Relaxed surfaces of CsHf8N10 (P21/m)

Miller indices refer to the conventional cell with roughly a = 5.6 Å, b = 6.4 Å, c = 15.3 Å, beta = 97.0°. A slab's termination, or an adsorbate's site, needn't be the most stable one. Unless it was free, the lattice is the bulk crystal's, which may come from another functional.

A (001) slab (2 Cs, 16 Hf and 20 N atoms), relaxed in r2SCAN+rVV10:
38
Lattice="5.5809 0 0 0 6.4444 0 0 0 31.5322" pbc="T T F"
Cs 0.273 4.833 8.441
N 2.108 1.611 10.828
N 4.917 3.249 10.805
N 2.095 4.833 10.817
N 4.917 6.418 10.805
Hf 3.981 1.611 11.616
Hf 1.189 0.011 11.699
Hf 1.189 3.212 11.699
Hf 3.956 4.833 11.692
N 3.048 0 13.209
N 0.248 1.611 13.209
N 3.048 3.222 13.209
N 0.251 4.833 13.226
Hf 4.9 0.002 14.479
Hf 2.119 1.611 14.481
Hf 4.9 3.22 14.479
Hf 2.109 4.833 14.489
N 1.184 0 15.766
N 3.973 1.611 15.766
N 1.184 3.222 15.766
N 3.975 4.833 15.766
Hf 0.259 1.611 17.043
Hf 3.048 3.224 17.053
Hf 0.249 4.833 17.051
Hf 3.048 6.443 17.053
N 4.9 0 18.323
N 2.117 1.611 18.306
N 4.9 3.222 18.323
N 2.12 4.833 18.323
Hf 3.992 1.611 19.84
Hf 1.178 3.233 19.834
Hf 1.178 6.434 19.834
Hf 3.968 4.833 19.916
N 3.032 0.027 20.727
N 0.273 1.611 20.715
N 3.032 3.196 20.727
N 0.259 4.833 20.704
Cs 2.094 1.611 23.091

A (12-2) slab (8 Cs, 64 Hf and 80 N atoms), relaxed in r2SCAN+rVV10 with the first 59 atoms held:
152
Lattice="12.8886 0 0 4.6137 15.9573 0 0 0 27.036" pbc="T T F"
Hf 5.42 14.145 11.581
Hf 11.861 14.143 11.574
Hf 15.092 14.124 11.579
Hf 8.633 14.177 11.571
Hf 2.42 6.827 11.793
Hf 5.647 6.793 11.796
Hf 8.86 6.825 11.786
Hf 12.077 6.846 11.788
N 7.032 15.887 12.004
N 10.252 15.888 12.009
N 13.475 15.887 12.005
N 16.693 15.886 12.003
N 4.038 7.906 12.42
N 7.249 7.935 12.415
N 10.463 7.94 12.421
N 13.696 7.936 12.42
Hf 0.808 1.425 12.509
Hf 4.029 1.423 12.515
Hf 7.248 1.417 12.514
Hf 10.47 1.421 12.509
Cs 8.989 10.688 12.451
N 2.417 2.924 13.015
N 5.641 2.924 13.014
N 8.861 2.924 13.015
N 12.082 2.924 13.016
Hf 4.025 4.423 13.521
Hf 7.252 4.428 13.521
Hf 10.474 4.431 13.516
Hf 13.693 4.426 13.515
Cs 13.347 11.118 13.579
N 5.409 13.899 13.61
N 8.64 13.869 13.61
N 11.873 13.866 13.608
N 15.087 13.871 13.615
N 2.416 5.918 14.026
N 5.643 5.919 14.027
N 8.861 5.918 14.025
N 12.084 5.917 14.021
Hf 7.028 14.978 14.237
Hf 10.259 14.96 14.242
Hf 13.476 14.98 14.243
Hf 16.689 15.013 14.234
Hf 4.027 7.661 14.449
Hf 13.703 7.628 14.458
Hf 7.244 7.681 14.451
Hf 10.475 7.663 14.456
N 0.806 0.767 14.672
N 4.028 0.766 14.667
N 7.246 0.765 14.665
N 10.474 0.766 14.666
N 12.094 8.742 15.083
N 5.63 8.776 15.084
N 8.863 8.772 15.082
N 15.304 8.77 15.077
Cs 4.156 11.523 15.114
Hf 2.415 2.253 15.177
Hf 5.637 2.256 15.171
Hf 8.864 2.26 15.171
Hf 12.085 2.258 15.177
Cs 9.888 9.912 7.583
N 8.671 12.361 8.225
N 11.838 12.258 8.31
N 5.42 12.362 8.283
N 15.052 12.367 8.259
Hf 4.026 2.941 8.355
Hf 10.474 2.936 8.358
N 2.562 4.247 8.799
N 5.491 4.245 8.798
N 9.013 4.243 8.799
N 11.938 4.245 8.8
Hf 7.042 13.287 8.87
Hf 10.266 13.292 8.907
Hf 13.44 13.29 8.876
Hf 16.677 13.297 8.864
Hf 7.252 5.675 9.295
Hf 13.695 5.658 9.303
Hf 4.027 5.85 9.335
Hf 10.476 5.842 9.341
N 5.421 15.199 9.396
N 11.862 15.182 9.392
Cs 13.839 9.84 9.485
N 15.083 15.139 9.498
N 8.643 15.15 9.495
N 2.356 6.968 9.714
N 5.696 6.955 9.723
N 8.809 6.967 9.703
N 12.145 6.977 9.702
Hf 8.872 0.447 9.87
Hf 12.075 0.446 9.87
Hf 2.421 0.456 9.86
Hf 5.632 0.458 9.864
Cs 5.33 10.194 10.348
N 4.031 2.105 10.365
N 10.47 2.101 10.365
N 0.806 2.055 10.469
N 7.25 2.051 10.47
Hf 2.39 3.507 10.845
Hf 5.669 3.507 10.844
Hf 8.83 3.506 10.845
Hf 12.112 3.505 10.846
N 3.822 13.056 10.939
N 7.033 13.058 10.946
N 13.464 13.049 10.957
N 10.245 13.077 10.969
N 4.026 5.085 11.344
N 7.254 5.069 11.349
N 10.475 5.098 11.346
N 13.692 5.071 11.353
N 4.03 3.769 15.622
N 10.466 3.759 15.615
N 7.248 3.74 15.658
N 13.698 3.74 15.657
Hf 12.026 5.238 16.129
Hf 2.477 5.262 16.139
Hf 5.582 5.271 16.134
Hf 8.917 5.257 16.129
Cs 9.005 11.98 16.294
N 7.053 14.82 16.33
N 10.237 14.824 16.334
N 16.693 14.841 16.315
N 13.477 14.851 16.326
N 7.255 6.571 16.462
N 13.69 6.576 16.484
N 4.023 6.793 16.578
N 10.469 6.775 16.565
Hf 0.809 0.06 16.722
Hf 4.025 0.112 16.724
Hf 7.25 0.073 16.72
Hf 10.474 0.087 16.731
Hf 2.505 8.338 17.135
Hf 5.543 8.334 17.141
Hf 11.991 8.277 17.103
Hf 8.962 8.292 17.153
N 2.423 1.615 17.394
N 5.634 1.62 17.391
N 8.863 1.622 17.39
N 12.08 1.614 17.393
Hf 7.248 3.066 17.675
Hf 13.695 3.06 17.678
Hf 4.027 3.215 17.7
Hf 10.472 3.207 17.7
N 4.018 9.394 17.753
N 10.498 9.334 17.875
N 2.297 4.569 18.244
N 5.754 4.57 18.237
N 8.744 4.57 18.24
N 12.201 4.569 18.248
N 7.274 8.067 18.501
Hf 7.25 6.009 18.561
Hf 13.688 6.004 18.554
N 13.634 8.096 18.552
Cs 12.139 10.101 20.235

A (101) slab (6 Cs, 48 Hf and 60 N atoms), relaxed in r2SCAN+rVV10 with the first 51 atoms held:
114
Lattice="6.4444 0 0 0 16.8366 0 0 0 31.5138" pbc="T T F"
N 1.611 8.969 12.551
N 4.833 8.968 12.552
Hf 0.004 7.181 12.739
Hf 3.218 7.181 12.739
N 3.225 0.118 13.237
N 6.441 0.118 13.237
N 1.611 6.019 13.23
N 4.833 5.999 13.196
Cs 1.611 2.943 13.379
Hf 4.833 15.744 13.683
Hf 1.611 15.784 13.722
N 0.004 13.986 13.89
N 3.218 13.986 13.89
Hf 1.611 12.443 14.19
Hf 4.833 12.433 14.192
N 0 10.88 14.484
N 3.222 10.88 14.484
Hf 1.611 9.328 14.776
Hf 4.833 9.318 14.777
N 3.226 7.775 15.078
N 6.441 7.775 15.078
Hf 4.833 5.976 15.246
Hf 1.611 6.017 15.284
Cs 4.833 1.981 15.589
N 0.003 4.806 15.731
N 3.219 4.806 15.731
N 4.833 15.742 15.737
N 1.611 15.761 15.771
Hf 3.226 14.579 16.229
Hf 6.44 14.579 16.229
N 1.611 12.793 16.415
N 4.833 12.792 16.417
Hf 0.004 11.247 16.713
Hf 3.219 11.247 16.713
N 1.611 9.688 17.009
N 4.833 9.69 17.006
Hf 3.226 8.132 17.301
Hf 6.441 8.132 17.301
N 1.611 6.586 17.598
N 4.833 6.585 17.599
Hf 0.004 4.799 17.786
Hf 3.218 4.799 17.786
N 4.833 3.617 18.243
N 1.611 3.636 18.277
N 3.225 14.572 18.284
N 6.441 14.572 18.284
Cs 1.611 0.561 18.426
Hf 4.833 13.361 18.73
Hf 1.611 13.402 18.768
N 0.004 11.603 18.937
N 3.218 11.603 18.937
Cs 1.611 4.204 6.648
N 0.026 2.193 7.913
N 3.197 2.193 7.913
Hf 4.833 1.207 8.493
Hf 1.611 1.196 8.589
N 0.002 16.174 8.937
N 3.22 16.174 8.937
Hf 1.611 14.838 9.307
Hf 4.833 14.842 9.303
N 3.224 13.234 9.454
N 6.443 13.234 9.454
Hf 1.611 11.73 9.888
Hf 4.833 11.733 9.886
N 0.001 10.197 9.981
N 3.221 10.197 9.981
Cs 4.833 4.419 10.261
Hf 1.611 8.595 10.448
Hf 4.833 8.614 10.452
N 4.833 1.322 10.586
N 1.611 1.329 10.669
N 3.23 7.336 10.652
N 6.436 7.336 10.652
Hf 3.233 0.198 11.156
Hf 6.434 0.198 11.156
N 1.611 15.176 11.364
N 4.833 15.18 11.362
Hf 0.006 13.612 11.733
Hf 3.217 13.612 11.733
N 1.611 12.107 11.987
N 4.833 12.11 11.981
Hf 0.001 10.591 12.289
Hf 3.221 10.591 12.289
Hf 1.611 9.984 19.196
Hf 4.833 9.978 19.2
N 3.223 8.461 19.518
N 6.444 8.461 19.518
Hf 1.611 6.957 19.749
Hf 4.833 6.95 19.748
N 3.227 5.413 20.124
N 6.439 5.413 20.124
Hf 4.833 3.492 20.327
Hf 1.611 3.542 20.372
N 1.611 13.218 20.832
N 4.833 13.206 20.813
N 0.007 2.398 20.864
N 3.215 2.398 20.864
Hf 0.003 11.975 21.046
Hf 3.219 11.975 21.046
Cs 4.833 16.265 21.378
N 1.611 10.366 21.5
N 4.833 10.364 21.5
Hf 0.001 8.847 21.609
Hf 3.222 8.847 21.609
N 4.833 7.349 22.014
N 1.611 7.351 22.018
Hf 3.226 5.719 22.183
Hf 6.44 5.719 22.183
N 1.611 4.429 22.524
N 4.833 4.414 22.554
Hf 3.224 2.521 22.981
Hf 6.443 2.521 22.981
N 4.833 1.536 23.493
N 1.611 1.642 23.628

A (102) slab (6 Cs, 48 Hf and 60 N atoms), relaxed in r2SCAN+rVV10 with the first 41 atoms held:
114
Lattice="6.4444 0 0 0 19.8707 0 0 0 28.7513" pbc="T T F"
Cs 1.611 19.793 12.009
Hf 0.004 4.185 12.466
Hf 3.218 4.185 12.466
N 1.611 2.935 12.646
N 4.833 2.925 12.608
N 1.611 5.961 12.738
N 4.833 5.96 12.739
Hf 3.226 7.531 12.844
Hf 6.441 7.531 12.844
N 1.611 9.11 12.956
N 4.833 9.114 12.954
Hf 0.004 10.693 13.066
Hf 3.219 10.693 13.066
N 1.611 12.265 13.171
N 4.833 12.263 13.172
N 1.611 15.299 13.302
N 4.833 15.289 13.264
Hf 3.226 14.04 13.444
Hf 6.44 14.04 13.444
Cs 4.833 18.302 13.902
Hf 1.611 2.412 14.632
Hf 4.833 2.382 14.585
N 0.003 1.127 14.757
N 3.219 1.127 14.757
N 3.226 4.165 14.879
N 6.441 4.165 14.879
Hf 1.611 5.743 14.982
Hf 4.833 5.733 14.98
N 0 7.319 15.093
N 3.222 7.319 15.093
Hf 1.611 8.905 15.206
Hf 4.833 8.895 15.205
N 0.004 10.473 15.308
N 3.218 10.473 15.308
N 3.225 13.511 15.43
N 6.441 13.511 15.43
Hf 4.833 12.226 15.554
Hf 1.611 12.256 15.602
Cs 1.611 16.207 16.285
Hf 0.004 0.598 16.742
Hf 3.218 0.598 16.742
N 1.611 6.69 8.35
N 4.833 6.691 8.353
N 1.611 9.625 8.439
N 4.833 9.624 8.44
Hf 0 7.926 8.454
Hf 3.222 7.926 8.454
Hf 3.223 11.116 8.717
Hf 6.444 11.116 8.717
N 1.611 12.683 8.708
N 4.833 12.683 8.704
N 4.833 18.738 8.793
Hf 0.003 14.311 8.963
Hf 3.219 14.311 8.963
N 1.611 15.686 8.954
N 4.833 15.654 8.98
N 1.611 18.808 8.996
Hf 0.011 17.67 9.111
Hf 3.211 17.67 9.111
Cs 4.833 1.794 9.256
Hf 1.611 5.918 10.271
Hf 4.833 5.942 10.286
N 3.23 4.716 10.481
N 6.436 4.716 10.481
N 0.001 7.753 10.583
N 3.222 7.753 10.583
Hf 1.611 9.385 10.756
Hf 4.833 9.386 10.756
N 0.002 10.942 10.834
N 3.221 10.942 10.834
Hf 1.611 12.465 10.998
Hf 4.833 12.459 10.995
N 0.006 14.057 11.027
N 3.216 14.057 11.027
N 3.227 17.152 11.148
N 6.44 17.152 11.148
Hf 1.611 15.937 11.332
Hf 4.833 15.913 11.28
N 4.833 19.24 16.906
N 1.611 2.405 17.034
N 4.833 2.404 17.035
N 1.611 19.24 16.959
Hf 3.228 3.998 17.068
Hf 6.439 3.998 17.068
N 1.611 5.51 17.207
N 4.833 5.511 17.206
Hf 3.226 7.06 17.299
Hf 6.441 7.06 17.299
N 1.611 8.699 17.462
N 4.833 8.705 17.479
N 1.611 11.719 17.611
N 4.833 11.717 17.566
Hf 3.233 10.472 17.718
Hf 6.434 10.472 17.718
Cs 4.833 15.05 18.405
Hf 4.833 18.712 18.919
Hf 1.611 18.688 18.966
N 3.224 0.807 19.133
N 6.443 0.807 19.133
Hf 1.611 2.165 19.117
Hf 4.833 2.169 19.118
N 3.236 17.555 19.126
N 6.43 17.555 19.126
Hf 1.611 5.347 19.332
Hf 4.833 5.353 19.334
N 0.002 3.789 19.365
N 3.22 3.789 19.365
N 3.226 6.866 19.632
N 6.441 6.866 19.632
Hf 1.611 8.497 19.569
Hf 4.833 8.534 19.594
N 0.017 9.815 19.715
N 3.205 9.815 19.715
Cs 1.611 12.318 20.586

A (12-3) slab (10 Cs, 80 Hf and 100 N atoms), relaxed in r2SCAN+rVV10 with the first 72 atoms held:
190
Lattice="12.8886 0 0 -0.2194 17.0025 0 0 0 28.8841" pbc="T T F"
Hf 0.803 3.423 12.331
Hf 4.03 3.427 12.331
Hf 7.252 3.43 12.325
Hf 10.471 3.424 12.325
N 2.421 4.98 12.597
N 5.639 4.978 12.595
N 8.861 4.977 12.591
N 12.082 4.979 12.596
Hf 0.805 6.766 12.741
Hf 4.021 6.787 12.739
Hf 7.253 6.769 12.747
Hf 10.48 6.735 12.755
Cs 0.933 10.685 12.793
N 8.871 7.933 13.198
N 2.407 7.966 13.194
N 5.641 7.962 13.192
N 12.082 7.96 13.188
N 0.585 14.009 13.439
N 3.818 14.005 13.438
N 7.032 14.011 13.444
N 10.242 14.038 13.434
Cs 5.292 11.286 13.839
Hf 2.204 15.184 13.892
Hf 5.42 15.205 13.89
Hf 8.633 15.236 13.876
Hf 11.861 15.202 13.884
N 0.586 16.992 14.036
N 3.804 16.991 14.034
N 7.032 16.992 14.035
N 10.252 16.994 14.04
Hf 2.414 1.541 14.301
Hf 5.642 1.545 14.3
Hf 8.862 1.544 14.306
Hf 12.081 1.538 14.306
N 0.806 3.105 14.565
N 4.026 3.105 14.566
N 7.25 3.105 14.565
N 10.474 3.105 14.564
Hf 2.419 4.672 14.824
Hf 5.638 4.667 14.824
Hf 8.858 4.665 14.83
Hf 12.086 4.669 14.829
N 0.806 6.221 15.094
N 4.028 6.219 15.09
N 7.249 6.221 15.095
N 10.476 6.222 15.096
Hf 2.42 8.011 15.246
Hf 8.86 8.008 15.24
Hf 12.077 8.029 15.238
Hf 5.647 7.977 15.254
Cs 8.989 11.927 15.291
N 0.807 9.204 15.691
N 4.038 9.175 15.696
N 7.249 9.202 15.686
N 10.463 9.208 15.692
N 11.873 15.247 15.937
N 2.199 15.253 15.943
N 5.409 15.28 15.933
N 8.64 15.251 15.938
Cs 0.459 12.528 16.337
Hf 0.587 16.447 16.389
Hf 7.028 16.444 16.383
Hf 10.259 16.426 16.391
Hf 3.8 16.478 16.375
N 2.418 1.232 16.534
N 5.639 1.234 16.539
N 8.861 1.232 16.535
N 12.079 1.231 16.533
Hf 0.808 2.787 16.799
Hf 4.029 2.786 16.805
Hf 7.248 2.781 16.805
Hf 10.47 2.783 16.8
Cs 1.966 9.704 7.001
N 0.62 11.972 8.066
N 3.774 11.841 8.196
N 10.251 11.859 8.244
N 6.994 11.835 8.266
N 2.414 4.117 8.479
N 8.863 4.084 8.484
Hf 8.618 12.834 8.742
Hf 5.393 12.853 8.741
Hf 11.863 12.858 8.726
Hf 2.208 12.903 8.767
N 0.591 14.799 9.146
N 3.8 14.775 9.122
N 7.026 14.759 9.132
N 10.258 14.765 9.128
Hf 2.416 2.487 9.53
Hf 8.862 2.461 9.541
Hf 2.196 16.132 9.456
Hf 5.421 16.07 9.469
Hf 8.643 16.094 9.456
Hf 11.858 16.078 9.467
N 0.807 0.733 9.594
N 4.032 0.728 9.593
N 7.248 0.714 9.594
N 10.471 0.718 9.596
Cs 5.686 9.466 9.892
Hf 5.64 2.198 9.986
Hf 12.084 2.2 9.986
Hf 2.421 5.369 10.129
Hf 8.857 5.355 10.119
N 0.657 3.713 10.28
N 4.175 3.715 10.28
N 7.1 3.717 10.275
N 10.623 3.711 10.278
Hf 5.641 5.38 10.445
Hf 12.086 5.392 10.429
Cs 10.131 9.78 10.468
N 0.814 6.595 10.667
N 4.033 6.616 10.654
N 7.253 6.614 10.655
N 10.46 6.59 10.67
N 8.644 12.77 10.847
N 11.879 12.783 10.837
N 2.181 12.825 10.86
N 5.403 12.783 10.858
Hf 3.801 13.929 11.345
Hf 7.035 13.893 11.341
Hf 10.253 13.89 11.344
Hf 0.573 13.961 11.328
N 2.199 15.824 11.527
N 5.417 15.812 11.531
N 8.639 15.807 11.52
N 11.865 15.814 11.533
Hf 0.833 0.376 11.876
Hf 4 0.374 11.875
Hf 7.275 0.369 11.868
Hf 10.446 0.369 11.87
N 2.418 1.89 12.055
N 5.641 1.868 12.085
N 8.86 1.884 12.053
N 12.08 1.866 12.086
N 2.415 4.329 17.013
N 5.643 4.338 17.017
N 8.857 4.327 17.013
N 12.085 4.338 17.015
Hf 0.817 5.855 17.29
Hf 4.014 5.85 17.292
Hf 7.265 5.857 17.295
Hf 10.462 5.853 17.288
N 2.416 7.484 17.61
N 5.641 7.475 17.615
N 8.86 7.484 17.609
N 12.084 7.47 17.612
Hf 0.813 9.207 17.743
Hf 7.244 9.259 17.73
Hf 10.474 9.246 17.765
Hf 4.027 9.253 17.759
Cs 4.149 13.317 18.125
N 2.399 10.416 18.339
N 5.643 10.425 18.344
N 8.854 10.415 18.338
N 12.104 10.391 18.351
N 0.58 16.603 18.488
N 3.807 16.601 18.464
N 7.035 16.595 18.476
N 10.255 16.585 18.492
Hf 2.42 0.876 18.669
Hf 5.638 0.859 18.678
Hf 8.865 0.878 18.665
Hf 12.074 0.885 18.665
Cs 8.198 13.683 18.981
N 0.803 2.469 19.078
N 4.032 2.456 19.081
N 7.247 2.463 19.076
N 10.474 2.458 19.079
Hf 12.083 4.033 19.149
Hf 2.419 4.036 19.153
Hf 5.637 4.033 19.154
Hf 8.862 4.037 19.15
N 0.8 5.526 19.594
N 4.038 5.523 19.61
N 7.24 5.529 19.595
N 10.479 5.522 19.608
Hf 2.441 7.06 19.679
Hf 5.617 7.072 19.677
Hf 8.879 7.058 19.672
Hf 12.063 7.057 19.679
N 7.25 8.549 20.044
Cs 12.648 14.015 20.029
N 0.809 8.538 20.052
N 4.027 8.522 20.087
N 10.474 8.507 20.084
Hf 8.768 10.14 20.344
Hf 12.18 10.13 20.346
Hf 2.303 10.155 20.34
Hf 5.755 10.155 20.345
N 0.79 11.269 20.949
N 7.268 11.271 20.926

A (12-2) slab (8 Cs, 64 Hf and 80 N atoms), relaxed in r2SCAN+rVV10 with the first 59 atoms held:
152
Lattice="12.8886 0 0 4.6137 15.9573 0 0 0 27.0352" pbc="T T F"
Hf 7.037 13.289 11.578
Hf 10.254 13.31 11.58
Hf 13.467 13.342 11.571
Hf 16.694 13.307 11.573
Hf 4.021 6.011 11.788
Hf 7.253 5.992 11.793
Hf 10.48 5.957 11.795
Hf 13.693 5.99 11.786
N 5.419 15.052 12.004
N 8.638 15.051 12.002
N 11.865 15.052 12.003
N 15.086 15.053 12.008
N 2.407 7.105 12.421
N 5.641 7.101 12.419
N 8.871 7.071 12.42
N 12.082 7.099 12.414
Hf 2.414 0.585 12.508
Hf 5.642 0.589 12.508
Hf 8.862 0.587 12.514
Hf 12.081 0.582 12.513
Cs 13.822 9.852 12.451
N 0.806 2.089 13.014
N 4.026 2.088 13.015
N 7.25 2.089 13.014
N 10.474 2.089 13.013
Hf 2.419 3.596 13.515
Hf 5.638 3.59 13.514
Hf 8.858 3.588 13.52
Hf 12.086 3.592 13.52
Cs 5.292 10.282 13.578
N 3.818 13.03 13.608
N 7.032 13.036 13.614
N 13.473 13.034 13.609
N 10.242 13.064 13.609
N 4.028 5.082 14.02
N 7.249 5.083 14.025
N 10.476 5.084 14.026
N 13.694 5.083 14.024
Hf 5.42 14.145 14.243
Hf 11.861 14.143 14.236
Hf 15.092 14.124 14.241
Hf 8.633 14.177 14.233
Hf 8.86 6.825 14.448
Hf 2.42 6.827 14.455
Hf 5.647 6.793 14.458
Hf 12.077 6.846 14.45
N 7.032 15.887 14.666
N 10.252 15.888 14.671
N 13.475 15.887 14.666
N 16.693 15.886 14.665
N 4.038 7.906 15.082
N 7.249 7.935 15.076
N 10.463 7.94 15.083
N 13.696 7.936 15.082
Cs 8.989 10.688 15.113
Hf 0.808 1.425 15.171
Hf 4.029 1.423 15.177
Hf 7.248 1.417 15.176
Hf 10.47 1.421 15.171
Cs 14.79 8.957 7.803
N 3.792 11.41 8.328
N 7 11.533 8.274
N 10.253 11.533 8.275
N 13.506 11.464 8.283
Hf 5.641 2.098 8.358
Hf 12.085 2.102 8.356
N 4.175 3.407 8.8
N 7.103 3.406 8.799
N 10.621 3.408 8.798
N 13.55 3.41 8.798
Hf 11.884 12.431 8.88
Hf 15.098 12.433 8.914
Hf 5.384 12.46 8.88
Hf 8.628 12.468 8.866
Hf 2.42 4.831 9.301
Hf 8.861 4.838 9.297
Hf 5.639 4.996 9.345
Hf 12.086 5.012 9.332
N 7.028 14.356 9.412
N 13.476 14.354 9.402
Cs 5.839 9.057 9.519
N 10.252 14.309 9.495
N 16.699 14.29 9.486
N 3.978 6.143 9.699
N 7.301 6.133 9.712
N 10.417 6.119 9.722
N 13.756 6.135 9.702
Hf 5.415 15.573 9.871
Hf 8.648 15.57 9.872
Hf 11.851 15.571 9.859
Hf 15.096 15.574 9.86
Cs 10.123 9.327 10.288
N 5.64 1.266 10.366
N 12.083 1.264 10.366
N 2.415 1.216 10.466
N 8.864 1.215 10.468
Hf 0.834 2.672 10.845
Hf 3.997 2.669 10.845
Hf 7.283 2.668 10.845
Hf 10.443 2.669 10.843
N 8.644 12.217 10.944
N 5.42 12.209 10.963
N 11.875 12.218 10.956
N 15.07 12.239 10.977
N 8.86 4.229 11.348
N 5.636 4.256 11.349
N 12.088 4.256 11.344
N 2.42 4.241 11.351
N 5.644 2.929 15.623
N 12.08 2.935 15.623
N 2.417 2.906 15.654
N 8.859 2.904 15.658
Hf 4.078 4.413 16.134
Hf 7.195 4.426 16.139
Hf 10.528 4.433 16.133
Hf 13.642 4.425 16.131
Cs 12.948 11.069 16.231
N 5.405 13.993 16.342
N 8.645 13.993 16.316
N 11.866 13.986 16.326
N 15.096 13.969 16.347
N 2.417 5.725 16.463
N 8.859 5.724 16.461
N 5.646 5.945 16.58
N 12.082 5.947 16.567
Hf 7.034 15.2 16.72
Hf 10.252 15.21 16.731
Hf 13.479 15.206 16.717
Hf 16.69 15.25 16.72
Hf 4.123 7.457 17.136
Hf 7.148 7.508 17.14
Hf 10.574 7.491 17.146
Hf 13.606 7.458 17.143
N 0.798 0.78 17.393
N 4.034 0.771 17.391
N 7.247 0.775 17.387
N 10.476 0.778 17.391
Cs 4.443 11.331 17.433
Hf 2.415 2.226 17.675
Hf 8.862 2.233 17.677
Hf 5.638 2.368 17.702
Hf 12.084 2.377 17.7
N 12.103 8.547 17.765
N 5.617 8.572 17.759
N 3.912 3.728 18.239
N 7.367 3.734 18.236
N 10.353 3.739 18.233
N 13.811 3.732 18.235
N 2.427 7.224 18.496
N 8.854 7.237 18.481
Hf 2.42 5.168 18.57
Hf 8.857 5.184 18.564
